Relaxed structures: Fm-3m BaS(100) on R-3m CuInO2(01-12)

2 cells of BaS(100) on 2 of CuInO2(01-12), with [010] along [01-1-1]; the film is strained by +3.3% and −4.6% in the plane and +0.5% along its normal. The learned potential PET-MAD placed the film on the substrate, for up to three pairs of terminations. DFT then relaxed up to 6 Å on each side of the interface, with the rest of the substrate held and the rest of the film rigid, and the same atoms of each slab alone.

The interface (12 Ba, 18 Cu, 18 In, 36 O and 12 S atoms), relaxed in r2SCAN+rVV10:
96
Lattice="0 6.0915 0 -6.5986 0 0 0 0 56" pbc="T T F"
O -3.299 0.641 7.455
O 0 0.641 7.455
In -4.949 1.771 8.056
In -1.65 1.771 8.056
Cu -3.299 5.005 8.052
Cu 0 5.005 8.052
O -6.598 3.211 8.479
O -3.299 3.211 8.479
O -4.949 1.597 10.204
O -1.65 1.597 10.204
In -3.3 2.924 10.667
In 0 2.924 10.667
Cu -4.947 5.954 10.767
Cu -1.647 5.954 10.767
O -4.949 4.205 11.261
O -1.65 4.205 11.261
O -3.299 2.47 12.814
O 0 2.47 12.814
Cu -3.299 0.731 13.387
Cu 0 0.731 13.387
In -4.949 3.776 13.387
In -1.65 3.776 13.387
O -3.299 5.083 13.96
O 0 5.083 13.96
O -4.949 3.364 15.528
O -1.65 3.364 15.528
Cu -4.949 1.624 16.101
Cu -1.65 1.624 16.101
In -3.299 4.67 16.101
In 0 4.67 16.101
O -4.949 5.976 16.674
O -1.65 5.976 16.674
O -3.299 4.257 18.242
O 0 4.257 18.242
Cu -3.299 2.518 18.815
Cu 0 2.518 18.815
In -4.949 5.563 18.815
In -1.65 5.563 18.815
O -3.299 0.778 19.387
O 0 0.778 19.387
O -4.949 5.151 20.956
O -1.65 5.151 20.956
In -3.299 0.365 21.529
In 0 0.365 21.529
Cu -4.949 3.411 21.529
Cu -1.65 3.411 21.529
O -4.949 1.672 22.101
O -1.65 1.672 22.101
O -3.299 6.044 23.67
O 0 6.044 23.67
In -4.949 1.259 24.243
In -1.65 1.259 24.243
Cu -3.299 4.304 24.243
Cu 0 4.304 24.243
O -3.299 2.565 24.815
O 0 2.565 24.815
O -4.95 0.807 26.389
O -1.65 0.875 26.371
Cu -1.65 5.215 26.804
In -6.577 2.136 26.957
In -3.322 2.135 26.958
Cu -4.949 5.159 26.981
O -1.651 3.48 27.319
O -4.949 3.419 27.566
O -3.194 1.825 29.127
O -0.108 1.826 29.126
In -1.652 3.433 29.412
Cu -3.194 0.037 29.537
Cu -0.109 0.038 29.533
In -4.951 3.004 29.789
O -6.551 4.414 30.144
O -3.351 4.412 30.147
S -4.957 2.375 32.337
Ba -4.957 5.434 32.402
Ba -1.66 2.489 32.661
S -1.658 5.587 32.818
Ba -4.96 2.438 35.741
S -4.96 5.482 35.727
S -1.662 2.471 35.753
Ba -1.661 5.514 35.807
S -4.961 2.454 38.97
Ba -1.662 2.454 38.97
Ba -4.961 5.499 38.97
S -1.662 5.499 38.97
Ba -4.961 2.454 42.182
S -1.662 2.454 42.182
S -4.961 5.499 42.182
Ba -1.662 5.499 42.182
S -4.965 2.459 45.406
Ba -1.654 2.456 45.395
Ba -4.953 5.502 45.395
S -1.666 5.505 45.406
S -1.657 2.454 48.54
S -4.957 5.5 48.54
Ba -4.957 2.453 48.554
Ba -1.658 5.498 48.554

The strained slab of Fm-3m BaS(100) alone (12 Ba and 12 S atoms), relaxed in r2SCAN+rVV10:
24
Lattice="0 6.0915 0 -6.5986 0 0 0 0 30.24" pbc="T T F"
Ba -1.658 2.451 7.14
Ba -4.96 5.496 7.14
S -4.956 2.452 7.153
S -1.654 5.498 7.154
Ba -4.962 2.454 10.297
S -1.664 2.455 10.289
S -4.963 5.501 10.291
Ba -1.663 5.5 10.297
S -4.964 2.453 13.516
Ba -1.665 2.453 13.516
Ba -4.964 5.499 13.516
S -1.665 5.499 13.516
Ba -4.964 2.453 16.727
S -1.665 2.453 16.727
S -4.964 5.499 16.727
Ba -1.665 5.499 16.727
Ba -1.656 2.456 19.941
Ba -4.956 5.502 19.941
S -4.968 2.458 19.952
S -1.668 5.504 19.952
Ba -4.96 2.452 23.1
S -1.66 2.454 23.085
S -4.959 5.5 23.085
Ba -1.66 5.498 23.1
